Relaxed crystal structures

CrTi2S4 (C2/m), relaxed in r2SCAN:
{"group": "I2/m", "cell": {"a": 5.942, "b": 3.436, "c": 11.666, "beta": 90.62}, "sites": [["Cr", "2a", 0, 0, 0], ["Ti", "4i", 0.9872, 0, 0.2576], ["S", "4i", 0.3394, 0, 0.371], ["S", "4i", 0.3294, 0, 0.8783]]}

Mg2Cr5S7 (Cm), relaxed in r2SCAN:
{"group": "Cm", "cell": {"a": 6.44, "b": 3.519, "c": 20.967, "beta": 92.57}, "sites": [["Mg", "2a", 0, 0, 0], ["Mg", "2a", 0.0625, 0, 0.4283], ["Cr", "2a", 0.1394, 0, 0.5744], ["Cr", "2a", 0.2011, 0, 0.7136], ["Cr", "2a", 0.2984, 0, 0.8582], ["Cr", "2a", 0.7228, 0, 0.1449], ["Cr", "2a", 0.7446, 0, 0.2837], ["S", "2a", 0.0769, 0, 0.2145], ["S", "2a", 0.3317, 0, 0.0726], ["S", "2a", 0.3717, 0, 0.3567], ["S", "2a", 0.5051, 0, 0.6434], ["S", "2a", 0.6635, 0, 0.9282], ["S", "2a", 0.752, 0, 0.5016], ["S", "2a", 0.8805, 0, 0.7814]]}

ZnCrMoS4 (Imm2), relaxed in r2SCAN:
{"group": "Imm2", "cell": {"a": 6.901, "b": 7.251, "c": 10.208}, "sites": [["Zn", "2a", 0, 0, 0.5], ["Zn", "2b", 0, 0.5, 0.243], ["Mo", "4c", 0.2126, 0, 0.1077], ["Cr", "4d", 0, 0.2557, 0.8566], ["S", "4c", 0.2241, 0, 0.8653], ["S", "4d", 0, 0.2592, 0.0944], ["S", "4c", 0.2606, 0, 0.35], ["S", "4d", 0, 0.2747, 0.6203]]}

AlCrVS4 (Imma), relaxed in r2SCAN:
{"group": "Imma", "cell": {"a": 7.003, "b": 7.176, "c": 10.011}, "sites": [["Al", "4e", 0, 0.25, 0.6323], ["Cr", "4a", 0, 0, 0], ["V", "4c", 0.25, 0.25, 0.25], ["S", "8h", 0, 0.0089, 0.241], ["S", "8i", 0.2352, 0.25, 0.0032]]}

AlCrVS4 (Pmc21), relaxed in r2SCAN:
{"group": "Pmc2_1", "cell": {"a": 3.587, "b": 12.617, "c": 5.869}, "sites": [["V", "2a", 0, -0.0069, 0.25], ["Cr", "2b", 0.5, 0.235, 0.2448], ["Al", "2a", 0, 0.6782, 0.1794], ["S", "2b", 0.5, 0.0776, 0.0125], ["S", "2a", 0, 0.3229, 0.0538], ["S", "2b", 0.5, 0.6075, 1.0105], ["S", "2a", 0, 0.8387, -0.0113]]}

AlCrVTe4 (Pmc21), relaxed in r2SCAN:
{"group": "Pmc2_1", "cell": {"a": 4.079, "b": 14.518, "c": 6.656}, "sites": [["V", "2a", 0, 0.9915, 0.25], ["Cr", "2b", 0.5, 0.2386, 0.2511], ["Al", "2a", 0, 0.6806, 0.1806], ["Te", "2b", 0.5, 0.0801, 0.0148], ["Te", "2a", 0, 0.3307, 0.0628], ["Te", "2b", 0.5, 0.6012, 1.008], ["Te", "2a", 0, 0.8398, 0.9845]]}

AlCrVSe4 (Pmc21), relaxed in r2SCAN:
{"group": "Pmc2_1", "cell": {"a": 3.764, "b": 13.351, "c": 6.17}, "sites": [["V", "2a", 0, 0.9918, 0.25], ["Cr", "2b", 0.5, 0.2369, 0.2467], ["Al", "2a", 0, 0.6798, 0.181], ["Se", "2b", 0.5, 0.079, 0.0125], ["Se", "2a", 0, 0.3279, 0.058], ["Se", "2b", 0.5, 0.6052, 0.0097], ["Se", "2a", 0, 0.8389, 0.9875]]}
